Relaxed structures: P42/nmc ZrO2(100) on Ia-3 Dy2O3(110)

4 cells of ZrO2(100) on 1 of Dy2O3(110), with [021] along [1-1-1]; the film is strained by +3.9% and +1.6% in the plane and −2.2% along its normal. The learned potential PET-MAD placed the film on the substrate, for up to three pairs of terminations. DFT then relaxed up to 6 Å on each side of the interface, with the rest of the substrate held and the rest of the film rigid, and the same atoms of each slab alone.

The strained slab of P42/nmc ZrO2(100) alone (88 O and 44 Zr atoms), relaxed in r2SCAN+rVV10:
132
Lattice="9.1537 0 0 -3.0512 8.6302 0 0 0 32" pbc="T T F"
O 0.931 1.37 7.136
O 5.175 1.51 7.146
O 3.986 5.684 7.137
O -0.933 5.827 7.143
O 6.995 3.299 7.22
O 2.602 3.631 7.2
O 0.893 7.611 7.22
O 5.652 7.947 7.2
Zr 8.057 1.508 7.457
Zr 4.785 3.544 7.47
Zr 1.958 5.823 7.457
Zr -1.319 7.859 7.468
Zr 4.745 0.346 8.709
Zr 1.79 2.525 8.708
Zr -1.357 4.663 8.707
Zr 4.842 6.84 8.709
O 2.581 0.452 8.931
O 7.106 0.496 8.885
O 1.002 4.813 8.883
O 5.633 4.766 8.934
O -0.389 2.625 8.982
O 2.664 6.939 8.982
O 4.023 2.617 9.066
O -2.078 6.932 9.066
O 5.188 0.913 10.694
O 2.005 3.114 10.692
O -0.914 5.228 10.694
O 5.059 7.428 10.693
Zr 7.715 1.203 10.812
O 6.724 3.047 10.833
Zr 1.612 5.518 10.812
O 0.622 7.363 10.831
O 0.586 0.85 10.873
Zr 4.716 3.398 10.853
O 3.636 5.165 10.873
Zr -1.387 7.713 10.853
Zr 4.586 0.078 12.489
O 7.061 0.338 12.489
O 2.493 0.352 12.488
Zr 1.535 2.235 12.489
O -0.558 2.51 12.488
O 4.01 2.496 12.489
Zr -1.516 4.393 12.489
O 0.959 4.653 12.489
O 5.544 4.668 12.488
Zr 4.586 6.55 12.489
O -2.092 6.811 12.489
O 2.493 6.825 12.488
O 0.615 0.927 14.246
O 5.205 0.937 14.246
Zr 7.673 1.202 14.248
O 2.153 3.095 14.246
O 6.718 3.084 14.246
Zr 4.622 3.36 14.248
O 3.667 5.242 14.246
O -0.898 5.252 14.246
Zr 1.57 5.517 14.248
O 0.615 7.399 14.246
O 5.205 7.41 14.246
Zr -1.481 7.675 14.248
Zr 4.586 0.078 16.005
O 7.061 0.338 16.004
O 2.493 0.352 16.004
Zr 1.535 2.235 16.005
O -0.558 2.51 16.004
O 4.01 2.496 16.004
Zr -1.516 4.393 16.005
O 0.959 4.653 16.004
O 5.544 4.668 16.004
Zr 4.586 6.55 16.005
O -2.092 6.811 16.004
O 2.493 6.825 16.004
O 0.615 0.927 17.761
O 5.205 0.937 17.762
Zr 7.673 1.202 17.763
O 2.153 3.095 17.762
O 6.718 3.084 17.761
Zr 4.622 3.36 17.763
O 3.667 5.242 17.761
O -0.898 5.252 17.762
Zr 1.57 5.517 17.763
O 0.615 7.399 17.761
O 5.205 7.41 17.762
Zr -1.481 7.675 17.763
Zr 4.586 0.078 19.52
O 7.061 0.338 19.52
O 2.493 0.352 19.519
Zr 1.535 2.235 19.52
O -0.558 2.51 19.519
O 4.01 2.496 19.52
Zr -1.516 4.393 19.52
O 0.959 4.653 19.52
O 5.544 4.668 19.519
Zr 4.586 6.55 19.52
O -2.092 6.811 19.52
O 2.493 6.825 19.519
O 0.571 0.893 21.136
O 6.674 3.051 21.136
O 3.623 5.208 21.136
O 0.571 7.366 21.136
Zr 7.684 1.269 21.16
Zr 4.632 3.427 21.16
Zr 1.581 5.584 21.16
Zr -1.47 7.742 21.16
O 5.201 0.89 21.319
O 2.149 3.047 21.319
O -0.902 5.205 21.319
O 5.201 7.363 21.319
O 7.198 0.502 23.052
O 2.64 0.561 23.088
O -0.412 2.719 23.088
O 4.147 2.659 23.052
O 1.096 4.817 23.052
O 5.691 4.876 23.088
O -1.955 6.974 23.052
O 2.639 7.034 23.088
Zr 4.853 0.441 23.347
Zr 1.802 2.599 23.347
Zr -1.249 4.756 23.347
Zr 4.853 6.914 23.347
Zr 7.929 1.584 24.556
Zr 4.878 3.741 24.556
Zr 1.827 5.899 24.556
Zr -1.225 8.056 24.556
O 5.647 1.533 24.841
O 2.596 3.691 24.841
O -0.455 5.848 24.841
O 5.647 8.006 24.841
O 0.938 1.387 24.869
O 7.041 3.545 24.869
O 3.989 5.702 24.869
O 0.938 7.86 24.869

The interface (40 Dy, 148 O and 44 Zr atoms), relaxed in r2SCAN+rVV10:
232
Lattice="9.1537 0 0 -3.0512 8.6302 0 0 0 50.4" pbc="T T F"
O 0.855 4.252 6.905
O 3.824 2.335 6.967
Dy 4.31 0.214 7.092
O 6.643 5.915 7.123
O 2.444 6.97 7.164
Dy 1.538 2.22 7.272
Dy 4.603 6.518 7.302
Dy -1.241 4.162 7.45
O 2.265 0.017 7.515
O -0.663 1.954 7.475
Dy 1.72 5.336 8.617
O 5.243 0.812 8.916
O 4.033 5.219 8.894
Dy -1.712 7.254 8.93
O 5.244 7.819 8.855
Dy 4.401 2.991 9.007
O 2.08 3.1 9.191
O 6.592 3.377 9.152
O -0.466 5.39 9.152
Dy 7.465 1.255 9.257
O 2.052 6.427 10.642
O -0.734 8.53 10.567
Dy 4.372 6.618 10.687
O -0.462 2.306 10.832
Dy 4.572 0 10.919
Dy -1.512 4.323 10.906
O 6.577 6.33 10.97
Dy 1.731 2.022 11.135
O 4.048 2.21 11.134
O 6.841 0.073 11.23
Dy -1.329 7.412 12.531
O 6.577 3.229 12.607
O 4.048 5.572 12.618
O -0.475 5.248 12.696
Dy 7.825 1.357 12.772
O 2.054 3.459 12.849
Dy 1.722 5.672 12.772
O 0.852 0.805 12.937
O 0.852 7.831 12.927
Dy 4.38 3.375 13.013
O 3.904 8.624 14.321
Dy 7.432 4.454 14.4
O -2.324 6.708 14.409
O 3.779 1.839 14.552
Dy 1.526 2.158 14.641
Dy 4.577 6.473 14.641
O -0.727 2.476 14.729
O 2.324 6.237 14.872
Dy 1.722 8.491 14.882
O 5.25 4.321 14.96
Dy 7.825 0.94 16.268
O 2.199 3.51 16.344
O 0.997 0.856 16.433
O -0.852 5.114 16.355
Dy 4.38 2.958 16.509
Dy -1.722 7.273 16.509
O 0.475 7.698 16.586
O 5.628 1.086 16.674
O 5.106 7.374 16.664
Dy 1.329 5.533 16.75
O 8.157 2.112 18.146
Dy 1.329 2.297 18.137
O 5.375 4.233 18.058
O 2.577 6.612 18.289
Dy 4.577 0 18.378
Dy -1.526 4.315 18.378
O 3.526 2.018 18.466
Dy 4.774 6.334 18.619
O -2.054 6.518 18.609
O 0.727 4.397 18.698
Dy 4.779 3.09 20.014
O 1.009 1.241 20.068
O 0.476 7.563 20.095
O 5.63 0.922 20.184
Dy 7.832 1.349 20.226
Dy 1.709 5.683 20.269
O 5.096 7.775 20.313
O 6.959 3.503 20.393
O 3.881 5.112 20.397
Dy -1.726 7.681 20.488
O 0.852 4.306 21.831
Dy 4.386 0.14 21.908
O 3.853 2.414 21.923
O 6.796 6.147 21.995
Dy 1.591 2.167 22.062
Dy 4.532 6.458 22.095
O 2.281 6.791 22.223
O 8.47 1.883 22.311
Dy -1.329 4.18 22.336
O 2.208 0.019 22.433
Dy 1.646 5.192 23.852
O 3.953 5.232 23.859
O 5.224 7.66 23.882
O 5.252 0.794 23.953
Dy -1.742 7.317 23.986
Dy 7.483 1.117 24.136
O 2.104 2.938 24.093
Dy 4.441 3.015 24.129
O 6.772 3.366 24.143
O -0.561 5.467 24.069
Zr 4.536 6.309 25.619
O 2.066 6.565 25.568
O -1.169 8.62 25.713
O -0.597 2.022 25.789
Zr -1.338 4.363 25.81
O 6.61 6.164 25.805
Zr 4.883 0.046 25.96
O 3.754 1.858 25.973
Zr 1.66 2.266 26.045
O 0.75 4.204 25.958
O 4.853 4.244 25.981
O 3.847 8.476 25.972
O 7.006 3.517 27.51
Zr 1.579 5.532 27.48
O -0.589 5.708 27.497
O 3.733 6.012 27.514
Zr -1.49 7.602 27.534
O 0.9 7.819 27.547
Zr 7.82 1.062 27.582
O 5.627 1.279 27.595
Zr 4.662 3.133 27.611
O 2.528 3.529 27.6
O 0.922 1.373 27.731
O 5.638 7.863 27.75
O 3.68 1.93 29.341
O 8.161 2.033 29.35
O 0.603 4.128 29.308
O 5.096 4.192 29.298
Zr -1.472 4.372 29.32
O 2.013 6.332 29.346
Zr 4.644 6.546 29.307
O -0.885 8.394 29.329
Zr 4.638 0.007 29.364
Zr 1.61 2.287 29.404
O 6.717 6.222 29.36
O 3.661 8.413 29.389
Zr 7.614 1.115 31.087
O 0.936 1.375 31.087
O 5.521 1.39 31.086
Zr 4.563 3.272 31.087
O 2.469 3.547 31.086
O 7.038 3.533 31.087
Zr 1.512 5.43 31.087
O -0.582 5.705 31.086
O 3.987 5.69 31.087
Zr -1.54 7.587 31.087
O 0.936 7.848 31.087
O 5.521 7.862 31.086
Zr 4.598 0.082 32.846
O 3.643 1.964 32.844
O 8.232 1.974 32.845
Zr 1.547 2.239 32.846
O 0.592 4.122 32.844
O 5.181 4.132 32.845
Zr -1.504 4.397 32.846
O 2.13 6.29 32.845
O 6.694 6.279 32.844
Zr 4.598 6.554 32.846
O -0.921 8.447 32.845
O 3.643 8.437 32.844
Zr 7.614 1.115 34.603
O 0.936 1.375 34.603
O 5.521 1.39 34.602
Zr 4.563 3.272 34.603
O 2.469 3.547 34.602
O 7.038 3.533 34.603
Zr 1.512 5.43 34.603
O -0.582 5.705 34.602
O 3.987 5.69 34.603
Zr -1.54 7.587 34.603
O 0.936 7.848 34.603
O 5.521 7.862 34.602
Zr 4.598 0.082 36.362
O 3.643 1.964 36.36
O 8.232 1.974 36.361
Zr 1.547 2.239 36.362
O 0.592 4.122 36.36
O 5.181 4.132 36.361
Zr -1.504 4.397 36.362
O 2.13 6.29 36.361
O 6.694 6.279 36.36
Zr 4.598 6.554 36.362
O -0.921 8.447 36.361
O 3.643 8.437 36.36
Zr 7.614 1.115 38.119
O 0.936 1.375 38.118
O 5.521 1.39 38.118
Zr 4.563 3.272 38.119
O 2.469 3.547 38.118
O 7.038 3.533 38.118
Zr 1.512 5.43 38.119
O -0.582 5.705 38.118
O 3.987 5.69 38.118
Zr -1.54 7.587 38.119
O 0.936 7.848 38.118
O 5.521 7.862 38.118
O 3.599 1.93 39.735
O 0.548 4.088 39.735
O 6.65 6.245 39.735
O 3.599 8.403 39.735
Zr 4.609 0.149 39.758
Zr 1.558 2.306 39.758
Zr -1.494 4.464 39.758
Zr 4.609 6.621 39.758
O 8.228 1.927 39.918
O 5.177 4.085 39.918
O 2.126 6.242 39.918
O -0.925 8.4 39.918
O 1.072 1.539 41.65
O 5.667 1.598 41.686
O 7.175 3.696 41.65
O 2.616 3.756 41.686
O -0.435 5.913 41.686
O 4.124 5.854 41.65
O 1.072 8.011 41.65
O 5.667 8.071 41.686
Zr 7.881 1.479 41.946
Zr 4.83 3.636 41.946
Zr 1.779 5.794 41.946
Zr -1.272 7.951 41.946
Zr 4.854 0.463 43.154
Zr 1.803 2.621 43.154
Zr -1.248 4.778 43.154
Zr 4.854 6.936 43.154
O 2.572 0.413 43.439
O -0.479 2.571 43.439
O 5.624 4.728 43.439
O 2.573 6.886 43.439
O 7.017 0.267 43.468
O 3.966 2.424 43.468
O 0.915 4.582 43.468
O -2.137 6.739 43.468
